Relaxed point defects in SmSrInS3Se (Pnma)

Each is one defect in a periodic cell, named by the atoms that it adds and removes. Nearby atoms may have rearranged, and its site needn't be the most stable one. Unless it was free, the lattice is the bulk crystal's, which may come from another functional.

Se in place of one In atom (In11S36Se13Sm12Sr12, charge +1), loosely relaxed in r2SCAN+rVV10:
84
Lattice="11.6251 0 0 0 11.8292 0 0 0 14.6277" pbc="T T T"
Se 1.681 2.964 0.202
Se 1.706 6.895 0.235
Se 1.681 10.829 0.201
S 4.868 2.96 1.41
S 4.899 6.896 1.404
S 4.868 10.837 1.409
Sr 7.06 4.922 1.506
Sr 7.059 8.871 1.507
Sr 7.008 0.984 1.552
In 10.984 2.987 1.67
In 10.971 6.898 1.67
In 10.983 10.805 1.666
Sm 3.067 0.983 2.265
Sm 3.116 4.939 2.32
Sm 3.119 8.853 2.319
S 8.737 2.949 2.916
S 8.733 6.897 2.934
S 8.736 10.848 2.917
S 0.231 0.98 2.951
S 0.279 4.937 2.985
S 0.281 8.856 2.984
S 6.078 4.924 4.339
S 6.078 8.87 4.339
S 6.096 0.983 4.368
S 2.909 2.949 4.354
S 2.92 6.899 4.383
S 2.908 10.847 4.353
Sm 8.925 0.982 5.003
Sm 8.914 4.926 5.016
Sm 8.916 8.865 5.015
In 5.139 2.961 5.651
In 5.158 6.898 5.663
In 5.14 10.835 5.651
Sr 1.253 0.983 5.786
Sr 1.261 4.923 5.824
Sr 1.259 8.872 5.824
S 10.7 2.955 5.885
S 10.702 6.895 5.912
S 10.701 10.839 5.885
Se 7.498 2.974 7.121
Se 7.506 6.903 7.115
Se 7.501 10.831 7.115
Se 4.123 0.983 7.528
Se 4.12 4.928 7.534
Se 4.12 8.869 7.532
S 0.919 0.983 8.683
S 0.9 4.91 8.744
S 0.903 8.887 8.745
Sr 10.349 2.935 8.772
Sr 10.365 6.898 8.825
Sr 10.351 10.861 8.773
In 6.472 0.985 8.969
In 6.49 4.915 8.993
In 6.496 8.882 8.99
Sm 2.715 2.954 9.574
Sm 2.709 6.898 9.601
Sm 2.72 10.842 9.568
S 8.7 0.984 10.267
S 5.55 2.945 10.316
S 8.756 4.904 10.298
S 5.576 6.901 10.298
S 8.758 8.891 10.298
S 5.558 10.852 10.316
S 11.434 2.809 11.649
S 2.837 0.982 11.657
S 2.894 4.92 11.665
S 11.391 6.898 11.664
S 2.895 8.878 11.663
S 11.43 10.992 11.656
Sm 8.483 2.942 12.336
Sm 8.531 6.898 12.344
Sm 8.479 10.857 12.334
Se 0.589 0.983 12.915
In 0.716 4.935 13.017
In 0.715 8.86 13.012
Sr 4.53 2.955 13.134
Sr 4.56 6.899 13.122
Sr 4.534 10.842 13.133
S 6.731 4.926 13.234
S 6.732 8.869 13.234
S 6.721 0.985 13.271
Se 9.937 0.983 14.237
Se 9.967 4.901 14.378
Se 9.968 8.899 14.375

Sr in place of one S atom (In12S35Se12Sm12Sr13, charge +2), loosely relaxed in r2SCAN+rVV10:
84
Lattice="11.6251 0 0 0 11.8292 0 0 0 14.6277" pbc="T T T"
Se 1.692 2.949 0.192
Se 1.644 6.904 0.236
Se 1.659 10.821 0.207
Sr 7.21 0.893 1.176
S 4.869 6.85 1.396
S 4.958 2.78 1.451
Sr 7.05 4.918 1.474
Sr 7.007 8.824 1.548
S 4.926 10.915 1.466
In 10.908 2.933 1.607
In 10.912 10.796 1.626
In 10.959 6.924 1.675
Sm 2.898 0.938 2.113
Sm 3.039 4.886 2.25
Sm 3.061 8.84 2.235
S 8.56 2.826 2.948
S 8.727 6.868 2.9
S 8.62 10.855 2.942
S 0.134 0.95 2.999
S 0.138 4.878 2.958
S 0.191 8.898 3.033
S 2.908 2.894 4.174
S 2.886 6.882 4.212
Sr 5.731 2.131 4.337
S 6.198 4.901 4.332
S 3.03 10.826 4.269
S 6.143 8.694 4.429
Sm 9.457 0.925 4.867
Sm 9.074 8.867 4.909
Sm 8.966 4.875 4.957
In 5.109 6.706 5.648
Sr 1.457 0.977 5.805
S 10.894 2.988 5.823
Sr 1.262 4.95 5.753
S 10.685 6.895 5.903
Sr 1.381 8.785 5.857
In 5.08 10.416 5.867
S 10.913 10.764 5.909
Se 7.841 2.309 6.821
In 5.129 3.436 7.049
Se 7.614 10.531 7.047
Se 4.258 0.674 7.268
Se 7.423 6.479 7.295
Se 3.586 5.523 7.555
Se 4.062 8.828 7.662
S 0.978 1.012 8.676
Sr 10.307 2.94 8.688
S 0.863 8.952 8.74
In 6.615 0.879 8.849
S 0.729 4.964 8.773
Sr 10.287 6.944 8.776
Sr 10.361 10.894 8.776
In 6.504 8.853 8.961
In 6.554 5.153 9.427
Sm 2.756 10.863 9.572
Sm 2.378 3.083 9.811
Sm 2.477 6.979 9.774
S 5.35 3.024 9.863
S 8.751 1.041 10.272
S 8.716 8.859 10.29
S 5.639 10.878 10.281
S 8.819 4.915 10.39
S 5.427 7.055 10.405
S 11.489 2.972 11.579
S 11.413 6.932 11.618
S 11.318 10.886 11.632
S 2.957 0.998 11.669
S 2.892 8.977 11.737
S 2.906 4.985 11.782
Sm 8.484 10.846 12.236
Sm 8.641 2.968 12.376
Sm 8.561 6.941 12.399
In 0.713 0.979 12.898
In 0.634 8.922 12.929
S 6.728 1.063 13.031
In 0.653 4.971 12.995
Sr 4.578 2.987 13.11
Sr 4.591 10.879 13.133
S 6.736 4.918 13.162
Sr 4.548 6.961 13.172
S 6.748 8.908 13.281
Se 9.986 1.026 14.389
Se 9.927 4.911 14.377
Se 9.939 8.887 14.41

Sr in place of one S atom (In12S35Se12Sm12Sr13, charge +4), loosely relaxed in r2SCAN+rVV10:
84
Lattice="11.6251 0 0 0 11.8292 0 0 0 14.6277" pbc="T T T"
Se 1.707 3.002 0.232
Se 1.712 10.797 0.234
Se 1.668 6.9 0.28
Sr 7.357 0.984 1.055
S 4.899 6.898 1.443
S 4.974 2.749 1.516
Sr 7.06 4.92 1.501
Sr 7.061 8.879 1.499
S 4.976 11.052 1.515
In 10.902 2.977 1.644
In 10.908 10.822 1.643
In 10.979 6.901 1.734
Sm 2.788 0.984 2.014
Sm 3.127 4.914 2.309
Sm 3.134 8.886 2.312
S 8.699 6.901 2.946
S 0.113 0.983 3.048
S 8.571 2.862 2.975
S 0.212 4.874 3.026
S 0.216 8.924 3.028
S 8.573 10.937 2.975
Sr 5.691 0.987 3.963
S 3.075 2.858 4.338
S 6.023 4.903 4.33
S 2.895 6.898 4.338
S 6.008 8.896 4.321
S 3.077 10.949 4.338
Sm 9.334 0.984 4.944
Sm 8.943 4.907 4.982
Sm 8.94 8.891 4.983
In 5.148 6.9 5.575
Sr 1.283 4.953 5.838
Sr 1.281 8.844 5.839
Sr 1.36 0.985 5.854
S 10.81 3.009 5.932
S 10.67 6.899 5.9
S 10.809 10.789 5.934
In 4.98 3.361 6.07
In 4.979 10.437 6.07
Se 7.494 2.798 6.749
Se 7.492 11.01 6.737
Se 7.373 6.908 7.178
Se 4.244 0.987 7.305
Se 4.005 5.062 7.663
Se 4.001 8.736 7.659
S 0.963 0.987 8.725
S 0.86 4.935 8.743
S 0.859 8.866 8.745
Sr 10.373 2.957 8.793
Sr 10.323 6.9 8.781
Sr 10.374 10.843 8.794
In 6.527 0.986 8.909
In 6.418 5.047 9.133
In 6.418 8.753 9.132
Sm 2.605 2.997 9.719
Sm 2.602 10.803 9.719
Sm 2.496 6.9 9.825
S 8.731 0.983 10.18
S 5.503 2.956 10.161
S 8.696 4.935 10.243
S 8.695 8.864 10.244
S 5.502 10.846 10.157
S 5.405 6.902 10.427
S 11.425 2.973 11.608
S 11.399 6.904 11.639
S 11.428 10.833 11.608
S 2.968 0.985 11.702
S 2.892 4.906 11.782
S 2.891 8.893 11.782
Sm 8.58 2.981 12.262
Sm 8.582 10.818 12.265
Sm 8.532 6.9 12.362
In 0.723 0.99 12.868
S 6.773 0.984 12.97
In 0.64 4.945 13.004
In 0.641 8.861 13.007
Sr 4.609 2.949 13.14
Sr 4.61 10.849 13.139
S 6.754 4.902 13.223
Sr 4.547 6.899 13.206
S 6.756 8.896 13.223
Se 10.069 0.989 14.369
Se 9.936 4.916 14.427
Se 9.937 8.892 14.429

Sr in place of one S atom (In12S35Se12Sm12Sr13, charge +3, atomic moments summing to 0.6 μB), relaxed in r2SCAN+rVV10:
84
Lattice="11.6251 0 0 0 11.8292 0 0 0 14.6277" pbc="T T T"
Se 1.681 2.948 0.191
Se 1.64 6.9 0.246
Se 1.65 10.808 0.213
Sr 7.213 0.887 1.156
S 4.95 2.782 1.438
S 4.869 6.845 1.422
Sr 7.036 4.911 1.493
Sr 7.006 8.825 1.542
S 4.918 10.92 1.475
In 10.902 2.934 1.614
In 10.897 10.795 1.626
In 10.95 6.9 1.686
Sm 2.876 0.938 2.095
Sm 3.02 4.883 2.248
Sm 3.05 8.835 2.223
S 8.549 2.822 2.947
S 8.708 6.858 2.913
S 8.606 10.857 2.941
S 0.107 0.944 3.008
S 0.137 4.868 2.975
S 0.161 8.889 3.035
S 2.897 2.89 4.163
S 2.884 6.89 4.226
Sr 5.684 2.08 4.27
S 3.023 10.827 4.266
S 6.159 4.847 4.412
S 6.173 8.719 4.429
Sm 9.421 0.923 4.86
Sm 9.089 8.864 4.9
Sm 8.968 4.867 4.969
In 5.107 6.753 5.597
Sr 1.446 0.976 5.796
Sr 1.275 4.932 5.763
Sr 1.358 8.796 5.843
In 5.061 10.448 5.832
S 10.872 2.963 5.85
S 10.687 6.882 5.904
S 10.895 10.778 5.911
Se 7.766 2.499 6.808
Se 7.584 10.66 7.014
In 5.226 3.411 7.106
Se 4.296 0.811 7.198
Se 7.409 6.571 7.314
Se 3.71 5.437 7.519
Se 4.048 8.857 7.625
S 0.98 0.997 8.672
Sr 10.325 2.946 8.717
S 0.871 8.915 8.737
S 0.769 4.955 8.754
Sr 10.301 6.936 8.779
Sr 10.373 10.863 8.787
In 6.643 0.824 8.87
In 6.503 8.861 8.942
In 6.586 5.215 9.475
Sm 2.705 10.842 9.624
S 5.392 3.043 9.804
Sm 2.39 3.052 9.817
Sm 2.496 6.953 9.772
S 5.566 10.859 10.246
S 8.763 1.025 10.259
S 8.703 8.858 10.287
S 8.844 4.924 10.405
S 5.395 7.086 10.41
S 11.495 2.963 11.575
S 11.418 6.917 11.62
S 11.362 10.871 11.624
S 2.965 0.995 11.68
S 2.888 8.949 11.747
S 2.91 4.971 11.78
Sm 8.528 10.835 12.262
Sm 8.65 2.967 12.385
Sm 8.58 6.943 12.424
In 0.719 0.974 12.908
In 0.636 8.896 12.945
S 6.74 1.052 13.003
In 0.651 4.958 12.994
Sr 4.588 2.979 13.11
Sr 4.598 10.868 13.133
S 6.743 4.917 13.164
Sr 4.552 6.952 13.19
S 6.757 8.913 13.274
Se 9.987 1.009 14.375
Se 9.933 4.9 14.395
Se 9.938 8.886 14.411

Sr in place of one Se atom (In12S36Se11Sm12Sr13, charge +2, atomic moments summing to 1.2 μB), relaxed in r2SCAN+rVV10:
84
Lattice="11.6251 0 0 0 11.8292 0 0 0 14.6277" pbc="T T T"
Se 1.639 2.998 0.162
Se 1.622 6.899 0.246
Se 1.639 10.795 0.165
S 4.884 6.896 1.32
S 4.89 2.95 1.381
S 4.891 10.842 1.383
Sr 7.067 4.927 1.468
Sr 7.067 8.862 1.471
Sr 7.028 0.981 1.594
In 10.925 3.016 1.702
In 10.922 10.779 1.697
In 11.001 6.896 1.788
Sm 3.044 0.981 2.153
Sm 3.077 4.955 2.24
Sm 3.078 8.839 2.242
S 0.238 0.981 2.823
S 8.728 6.894 2.902
S 8.7 2.951 2.955
S 0.253 4.914 3.028
S 0.247 8.88 3.029
S 8.698 10.839 2.955
S 2.792 2.956 4.17
S 6.075 5.069 4.231
S 6.075 8.704 4.237
S 2.795 10.839 4.171
S 2.865 6.9 4.324
S 6.11 0.984 4.432
Sm 8.909 4.92 5.017
Sm 8.921 8.863 5.012
Sm 8.854 0.974 5.055
In 5.045 3.168 5.361
In 5.059 10.619 5.354
Sr 1.161 0.981 5.539
In 5.035 6.887 5.71
Sr 1.257 4.901 5.839
Sr 1.261 8.887 5.84
S 10.7 2.916 5.908
S 10.694 6.889 5.91
S 10.71 10.868 5.904
Se 7.553 3.105 7.085
Se 7.48 6.915 7.052
Se 7.566 10.707 7.076
Se 4.001 4.993 7.547
Se 3.993 8.893 7.582
Sr 5.331 0.975 7.682
S 2.217 0.988 8.159
S 0.781 4.953 8.736
S 0.781 8.832 8.737
Sr 10.217 10.774 8.75
Sr 10.207 3.026 8.751
In 6.484 4.963 8.83
Sr 10.246 6.896 8.8
In 6.482 8.849 8.833
Sm 2.667 6.896 9.574
Sm 2.387 3.065 9.887
Sm 2.418 10.717 9.859
S 5.227 2.973 10.064
S 5.254 10.842 10.088
S 5.578 6.905 10.238
S 8.654 4.882 10.306
S 8.658 8.915 10.3
S 8.849 0.987 10.45
In 6.429 1.004 10.763
S 11.517 2.915 11.509
S 11.521 10.883 11.503
S 11.31 6.896 11.632
S 2.903 5.047 11.749
S 2.906 8.754 11.747
S 2.887 0.98 11.779
Sm 8.503 6.902 12.304
Sm 8.76 3.046 12.483
Sm 8.756 10.755 12.472
In 0.663 4.969 12.974
In 0.663 8.828 12.96
In 0.674 0.981 13.065
Sr 4.668 6.901 13.083
S 6.727 0.993 13.21
Sr 4.496 3.035 13.159
S 6.768 4.857 13.18
S 6.769 8.944 13.183
Sr 4.497 10.769 13.159
Se 9.905 0.977 14.385
Se 9.958 4.924 14.402
Se 9.963 8.875 14.394

Sr in place of one Se atom (In12S36Se11Sm12Sr13, charge +4), relaxed in r2SCAN+rVV10:
84
Lattice="11.6251 0 0 0 11.8292 0 0 0 14.6277" pbc="T T T"
Se 1.653 3.016 0.233
Se 1.655 10.775 0.234
Se 1.661 6.895 0.294
S 4.894 2.968 1.396
Sr 7.086 4.924 1.41
S 4.879 6.902 1.385
Sr 7.089 8.868 1.413
S 4.897 10.828 1.404
Sr 7.042 0.984 1.452
In 10.924 2.993 1.685
In 11.037 6.888 1.727
In 10.922 10.799 1.68
Sm 3.106 0.985 2.213
Sm 3.059 8.856 2.246
Sm 3.07 4.94 2.256
S 0.281 0.979 2.826
S 8.774 6.886 2.823
S 8.677 2.921 2.939
S 8.677 10.877 2.936
S 0.202 4.894 3.072
S 0.182 8.891 3.072
S 6.238 5.148 4.208
S 6.265 8.658 4.219
S 2.905 6.907 4.32
S 2.909 10.877 4.339
S 5.939 0.983 4.404
S 2.921 2.923 4.362
Sm 9.023 4.97 4.898
Sm 9.058 8.805 4.867
Sm 8.788 0.983 5.048
In 5.242 3.288 5.291
In 5.24 10.525 5.259
Sr 1.016 0.981 5.522
In 5.077 6.91 5.711
Sr 1.277 8.889 5.848
S 10.607 2.936 5.926
Sr 1.279 4.908 5.852
S 10.745 6.886 5.925
S 10.602 10.852 5.924
Se 7.49 6.93 7.086
Se 7.304 2.844 7.176
Se 7.305 11.04 7.243
Se 4.116 9.025 7.346
Se 4.109 4.861 7.364
Sr 4.489 0.962 7.517
S 1.631 0.981 8.327
S 0.847 8.821 8.744
Sr 10.314 3.007 8.77
S 0.841 4.956 8.75
Sr 10.246 6.894 8.805
Sr 10.314 10.78 8.77
In 6.425 4.933 8.901
In 6.421 8.89 8.911
In 6.844 0.972 9.554
Sm 2.6 6.887 9.704
S 5.209 2.823 9.997
Sm 2.313 3.043 10.041
Sm 2.313 10.74 10.038
S 5.203 10.964 10.045
S 5.434 6.906 10.179
S 8.633 4.851 10.263
S 8.64 8.936 10.27
S 9.053 0.982 10.45
S 11.498 2.939 11.592
S 11.408 6.894 11.63
S 11.501 10.858 11.59
S 2.944 5.019 11.804
S 2.939 8.765 11.806
S 2.854 0.98 11.882
Sm 8.575 6.898 12.311
Sm 8.687 2.998 12.469
Sm 8.687 10.795 12.471
In 0.679 4.955 13.026
In 0.676 8.835 13.025
In 0.67 0.983 13.148
S 6.802 0.984 13.068
Sr 4.635 2.962 13.107
S 6.782 4.9 13.131
Sr 4.675 6.896 13.139
S 6.783 8.894 13.137
Sr 4.631 10.828 13.118
Se 9.935 0.98 14.4
Se 9.958 4.915 14.394
Se 9.958 8.873 14.393

Sr in place of one Se atom (In12S36Se11Sm12Sr13, charge -2), loosely relaxed in r2SCAN+rVV10:
84
Lattice="11.6251 0 0 0 11.8292 0 0 0 14.6277" pbc="T T T"
Se 1.644 2.983 0.228
Se 1.664 10.781 0.246
Se 1.625 6.895 0.297
S 4.875 2.931 1.262
Sr 7.083 0.984 1.433
S 4.9 6.884 1.375
S 4.915 10.852 1.371
Sr 7.041 4.903 1.5
Sr 7.056 8.853 1.498
In 10.961 3.019 1.663
In 10.958 10.755 1.681
In 10.962 6.895 1.782
Sm 3.045 0.987 2.191
Sm 3.096 4.903 2.264
Sm 3.098 8.884 2.282
S 0.165 0.972 2.889
S 8.753 2.969 2.871
S 8.701 6.89 2.923
S 8.732 10.796 2.887
S 0.254 4.933 3.027
S 0.253 8.852 3.043
S 2.832 2.935 4.145
S 6.366 1.034 4.209
S 2.826 10.866 4.172
S 6.097 4.781 4.286
S 2.912 6.916 4.264
S 6.084 8.829 4.276
Sm 9.002 0.958 4.883
Sm 8.953 4.927 5.005
Sm 8.963 8.852 5.039
In 5.24 6.794 5.475
In 5.263 10.901 5.483
Sr 1.208 0.987 5.564
In 5.139 2.819 5.742
Sr 1.341 4.908 5.81
S 10.761 2.928 5.865
S 10.769 6.878 5.908
Sr 1.347 8.871 5.866
S 10.801 10.829 5.853
Se 7.515 7.013 7.024
Se 7.779 10.68 7.102
Se 7.794 3.349 7.17
Se 4.022 5.462 7.401
Se 3.803 9.177 7.811
Sr 4.237 0.642 7.977
S 1.324 0.945 8.496
S 0.86 4.964 8.727
Sr 10.387 2.975 8.762
Sr 10.179 6.844 8.773
S 0.745 8.731 8.797
Sr 10.391 10.812 8.752
In 6.325 4.93 8.864
In 6.332 9.04 8.916
In 7.005 1.115 8.998
Sm 2.705 6.919 9.614
S 4.987 2.991 9.957
Sm 2.396 10.589 10.041
Sm 2.273 3.047 10.066
S 8.628 4.825 10.318
S 5.595 6.94 10.275
S 8.661 8.93 10.282
S 5.263 10.921 10.321
S 9.082 0.984 10.45
S 11.481 10.795 11.623
S 11.469 2.97 11.653
S 11.262 6.872 11.652
S 2.857 5.054 11.848
S 2.834 0.942 11.871
S 2.872 8.711 11.899
Sm 8.463 6.898 12.244
Sm 8.658 2.968 12.428
Sm 8.602 10.814 12.367
Sr 4.628 2.957 12.99
In 0.6 8.776 13.034
In 0.644 0.947 13.106
S 6.78 1.01 13.106
In 0.623 5.003 13.058
Sr 4.66 6.875 13.148
Sr 4.599 10.824 13.141
S 6.753 4.877 13.196
S 6.745 8.899 13.223
Se 9.922 0.942 14.355
Se 9.898 4.914 14.41
Se 9.899 8.873 14.404

Sr in place of one Se atom (In12S36Se11Sm12Sr13, charge +3, atomic moments summing to 0.6 μB), relaxed in r2SCAN+rVV10:
84
Lattice="11.6251 0 0 0 11.8292 0 0 0 14.6277" pbc="T T T"
Se 1.638 2.994 0.178
Se 1.646 10.794 0.175
Se 1.622 6.9 0.255
S 4.875 6.901 1.309
S 4.89 2.944 1.391
Sr 7.097 8.854 1.42
S 4.901 10.828 1.413
Sr 7.061 4.927 1.467
Sr 7.013 0.976 1.605
In 10.917 2.999 1.712
In 10.915 10.79 1.695
In 11.02 6.897 1.791
Sm 3.059 0.988 2.175
Sm 3.076 4.953 2.248
Sm 3.069 8.836 2.235
S 0.25 0.97 2.832
S 8.748 6.884 2.88
S 8.681 2.935 2.973
S 0.237 4.901 3.035
S 0.237 8.899 3.042
S 8.69 10.844 2.96
S 2.784 2.958 4.184
S 6.071 5.052 4.234
S 6.157 8.595 4.157
S 2.866 6.908 4.313
S 2.879 10.841 4.254
S 6.017 0.932 4.513
Sm 8.91 4.918 5.008
Sm 8.96 8.844 4.977
Sm 8.844 0.969 5.089
In 5.192 10.505 5.204
In 5.002 3.223 5.437
Sr 1.143 0.984 5.549
In 5.035 6.887 5.701
Sr 1.25 4.903 5.837
Sr 1.265 8.887 5.839
S 10.687 2.916 5.917
S 10.701 6.886 5.915
S 10.702 10.866 5.925
Se 7.497 10.726 7.004
Se 7.522 3.097 7.077
Se 7.475 6.931 7.064
Se 4.115 9.087 7.378
Se 3.99 5.077 7.536
Sr 5.257 0.946 7.681
S 2.211 0.996 8.172
S 0.779 4.941 8.743
S 0.816 8.843 8.731
Sr 10.191 3.02 8.755
In 6.478 4.982 8.839
Sr 10.253 6.892 8.8
In 6.492 8.847 8.841
Sr 10.201 10.768 8.753
Sm 2.619 6.889 9.618
Sm 2.369 3.061 9.916
Sm 2.396 10.747 9.903
S 5.221 2.962 10.029
S 5.25 10.831 10.082
S 5.497 6.931 10.194
S 8.644 4.891 10.304
S 8.653 8.906 10.29
S 8.832 0.979 10.437
In 6.418 0.998 10.757
S 11.509 2.909 11.523
S 11.516 10.889 11.512
S 11.34 6.899 11.628
S 2.891 0.984 11.803
S 2.9 5.048 11.76
S 2.914 8.762 11.755
Sm 8.537 6.897 12.325
Sm 8.757 3.039 12.481
Sm 8.759 10.763 12.474
In 0.66 4.961 12.986
In 0.674 8.834 12.974
In 0.675 0.983 13.086
Sr 4.685 6.903 13.076
S 6.724 0.991 13.207
Sr 4.502 3.039 13.17
S 6.777 4.863 13.171
S 6.779 8.943 13.15
Sr 4.505 10.768 13.184
Se 9.905 0.979 14.402
Se 9.962 4.915 14.398
Se 9.972 8.875 14.389

Sr in place of one Se atom (In12S36Se11Sm12Sr13, charge -1, atomic moments summing to 0.6 μB), relaxed in r2SCAN+rVV10:
84
Lattice="11.6251 0 0 0 11.8292 0 0 0 14.6277" pbc="T T T"
Se 1.638 2.971 0.24
Se 1.624 6.9 0.3
Se 1.676 10.775 0.253
S 4.875 2.942 1.266
Sr 7.074 0.979 1.433
S 4.898 6.889 1.383
S 4.921 10.834 1.378
Sr 7.04 4.906 1.508
Sr 7.084 8.855 1.456
In 10.955 2.992 1.685
In 10.948 10.757 1.684
In 10.963 6.899 1.781
Sm 3.076 0.997 2.2
Sm 3.069 4.908 2.247
Sm 3.093 8.871 2.267
S 0.209 0.949 2.878
S 8.731 2.939 2.895
S 8.704 6.9 2.927
S 8.718 10.812 2.913
S 0.219 4.926 3.039
S 0.249 8.861 3.055
S 2.809 2.951 4.141
S 6.222 1.025 4.212
S 6.107 8.752 4.216
S 2.894 10.861 4.247
S 6.12 4.805 4.311
S 2.898 6.912 4.26
Sm 8.909 0.939 4.961
Sm 8.967 4.901 4.978
Sm 8.965 8.852 5.031
In 5.304 10.782 5.316
In 5.206 6.792 5.498
Sr 1.189 0.985 5.559
In 5.064 2.917 5.753
Sr 1.318 4.901 5.815
S 10.732 2.896 5.867
S 10.734 6.868 5.923
Sr 1.33 8.855 5.87
S 10.778 10.819 5.865
Se 7.651 10.869 7.019
Se 7.468 7.138 7.094
Se 7.777 3.381 7.173
Se 3.999 5.484 7.411
Se 3.873 9.263 7.672
Sr 4.379 0.615 7.879
S 1.408 0.926 8.46
S 0.86 4.952 8.732
Sr 10.374 10.804 8.744
Sr 10.381 2.977 8.764
Sr 10.193 6.836 8.791
S 0.773 8.733 8.792
In 6.323 4.938 8.875
In 6.332 8.985 8.933
In 7.012 1.176 9.154
Sm 2.691 6.895 9.634
S 4.978 3.002 9.954
Sm 2.424 10.605 10.008
Sm 2.28 3.022 10.056
S 8.626 4.821 10.325
S 5.562 6.926 10.289
S 8.651 8.939 10.258
S 5.286 10.904 10.285
S 9.147 0.975 10.487
S 11.496 10.788 11.614
S 11.482 2.963 11.658
S 11.273 6.878 11.657
S 2.85 5.045 11.848
S 2.845 0.93 11.867
S 2.888 8.714 11.875
Sm 8.476 6.891 12.252
Sm 8.627 10.808 12.385
Sm 8.679 2.971 12.451
Sr 4.633 2.958 12.992
In 0.622 8.786 13.03
In 0.653 0.938 13.108
S 6.791 1.005 13.094
In 0.624 4.993 13.059
Sr 4.607 10.817 13.136
S 6.763 4.881 13.203
Sr 4.65 6.867 13.158
S 6.751 8.89 13.195
Se 9.932 0.935 14.381
Se 9.91 4.91 14.428
Se 9.912 8.87 14.416

Sr in place of one In atom (In11S36Se12Sm12Sr13, charge -1), relaxed in r2SCAN+rVV10:
84
Lattice="11.6251 0 0 0 11.8292 0 0 0 14.6277" pbc="T T T"
Se 1.672 6.888 0.187
Se 1.781 3.081 0.346
Se 1.775 10.701 0.337
S 4.925 2.957 1.396
S 4.903 6.899 1.392
S 4.924 10.839 1.394
Sr 7.074 0.983 1.5
Sr 7.087 4.925 1.501
Sr 7.087 8.87 1.5
In 10.957 2.944 1.681
In 10.953 6.895 1.675
In 10.957 10.844 1.684
Sm 3.122 0.983 2.278
Sm 3.124 4.92 2.297
Sm 3.124 8.873 2.298
S 0.29 0.979 2.992
S 8.721 2.961 2.994
S 0.241 4.931 3.002
S 8.716 6.899 2.978
S 0.246 8.856 3.001
S 8.72 10.833 2.994
S 6.078 0.981 4.329
S 6.08 4.928 4.329
S 6.078 8.866 4.326
S 2.923 2.952 4.354
S 2.907 6.898 4.356
S 2.923 10.843 4.355
Sm 8.915 0.981 5.039
Sm 8.928 4.923 5.028
Sm 8.924 8.868 5.03
In 5.158 2.953 5.639
In 5.143 6.898 5.632
In 5.158 10.841 5.64
Sr 1.268 0.981 5.811
Sr 1.261 4.924 5.802
Sr 1.261 8.869 5.802
S 10.718 2.95 5.919
S 10.711 6.897 5.923
S 10.717 10.84 5.918
Se 7.513 2.956 7.086
Se 7.5 6.901 7.089
Se 7.514 10.847 7.087
Se 4.136 0.982 7.504
Se 4.123 4.929 7.495
Se 4.121 8.864 7.496
S 0.92 0.985 8.714
S 0.923 4.936 8.694
S 0.923 8.865 8.694
Sr 10.365 2.974 8.825
Sr 10.365 6.9 8.817
Sr 10.364 10.825 8.824
In 6.48 0.984 8.991
In 6.469 4.95 8.962
In 6.468 8.846 8.961
Sm 2.737 2.952 9.579
Sm 2.696 6.9 9.59
Sm 2.739 10.849 9.577
S 8.673 4.953 10.249
S 8.671 8.845 10.247
S 8.719 0.984 10.267
S 5.57 2.986 10.263
S 5.501 6.898 10.276
S 5.572 10.812 10.263
S 3.092 0.984 11.509
S 11.258 3.112 11.611
S 11.336 6.906 11.631
S 11.254 10.69 11.609
S 2.889 4.923 11.657
S 2.889 8.874 11.656
Sm 8.524 2.97 12.333
Sm 8.523 6.9 12.342
Sm 8.526 10.828 12.333
In 0.642 4.961 12.944
In 0.644 8.849 12.95
Sr 0.721 0.985 13.079
Sr 4.563 2.956 13.103
Sr 4.536 6.899 13.116
Sr 4.563 10.841 13.101
S 6.719 0.984 13.191
S 6.725 4.939 13.22
S 6.725 8.859 13.219
Se 9.918 4.944 14.444
Se 9.918 8.854 14.445
Se 9.77 0.984 14.575

Sm in place of one S atom (In12S35Se12Sm13Sr12, charge +1), loosely relaxed in r2SCAN+rVV10:
84
Lattice="11.6251 0 0 0 11.8292 0 0 0 14.6277" pbc="T T T"
Se 1.769 2.918 0.21
Se 1.661 6.843 0.228
Se 1.678 10.814 0.222
Sr 7.224 0.831 1.258
Sr 7.135 4.977 1.417
S 4.875 6.837 1.388
S 5.013 2.821 1.484
S 4.931 10.868 1.455
In 10.996 2.943 1.567
Sr 7.04 8.787 1.56
In 11.002 6.886 1.689
In 10.959 10.776 1.653
Sm 2.946 0.902 2.192
Sm 3.056 4.909 2.273
Sm 3.078 8.845 2.283
S 8.79 6.862 2.93
S 8.702 10.781 2.946
S 0.121 0.984 3.017
S 8.535 2.853 2.976
S 0.197 4.85 3
S 0.259 8.857 3.015
Sm 5.913 2.658 4.158
S 3.033 2.876 4.234
S 6.18 5.215 4.322
S 2.919 6.871 4.298
S 2.938 10.817 4.254
S 6.145 8.823 4.379
Sm 9.337 0.922 4.899
In 5.576 11.258 4.853
Sm 9.01 4.905 5.009
Sm 8.984 8.844 5.016
Sr 1.412 0.933 5.844
S 10.897 2.968 5.829
Sr 1.32 4.94 5.833
In 5.078 7.033 5.794
S 10.739 6.895 5.909
Sr 1.384 8.84 5.863
S 10.843 10.757 5.908
Se 7.743 2.456 6.776
In 4.81 3.082 6.812
Se 7.538 10.594 7.141
Se 7.5 6.591 7.193
Se 3.934 0.76 7.733
Se 3.845 5.32 7.668
Se 4.003 8.783 7.688
S 0.811 0.96 8.728
Sr 10.288 2.922 8.71
S 0.814 8.876 8.748
S 0.79 4.897 8.752
Sr 10.299 6.887 8.793
Sr 10.286 10.827 8.775
In 6.524 0.838 8.857
In 6.391 8.947 8.968
In 6.477 5.145 9.217
Sm 2.516 2.924 9.681
Sm 2.527 6.938 9.718
Sm 2.604 10.816 9.682
S 5.472 3.004 9.959
S 8.7 0.997 10.26
S 8.748 4.887 10.321
S 8.675 8.838 10.288
S 5.554 7.04 10.441
S 5.557 10.867 10.37
S 11.429 2.941 11.605
S 11.362 6.885 11.636
S 11.352 10.845 11.63
S 2.919 0.974 11.706
S 2.91 4.911 11.71
S 2.862 8.881 11.773
Sm 8.483 10.807 12.248
Sm 8.601 2.939 12.334
Sm 8.491 6.916 12.319
In 0.684 0.964 12.919
In 0.671 4.925 12.94
In 0.607 8.867 12.953
S 6.732 1.011 13.109
Sr 4.591 2.951 13.068
S 6.733 4.886 13.179
Sr 4.537 6.896 13.159
Sr 4.562 10.833 13.154
S 6.732 8.88 13.302
Se 9.985 0.986 14.413
Se 9.955 4.849 14.417
Se 9.933 8.856 14.407
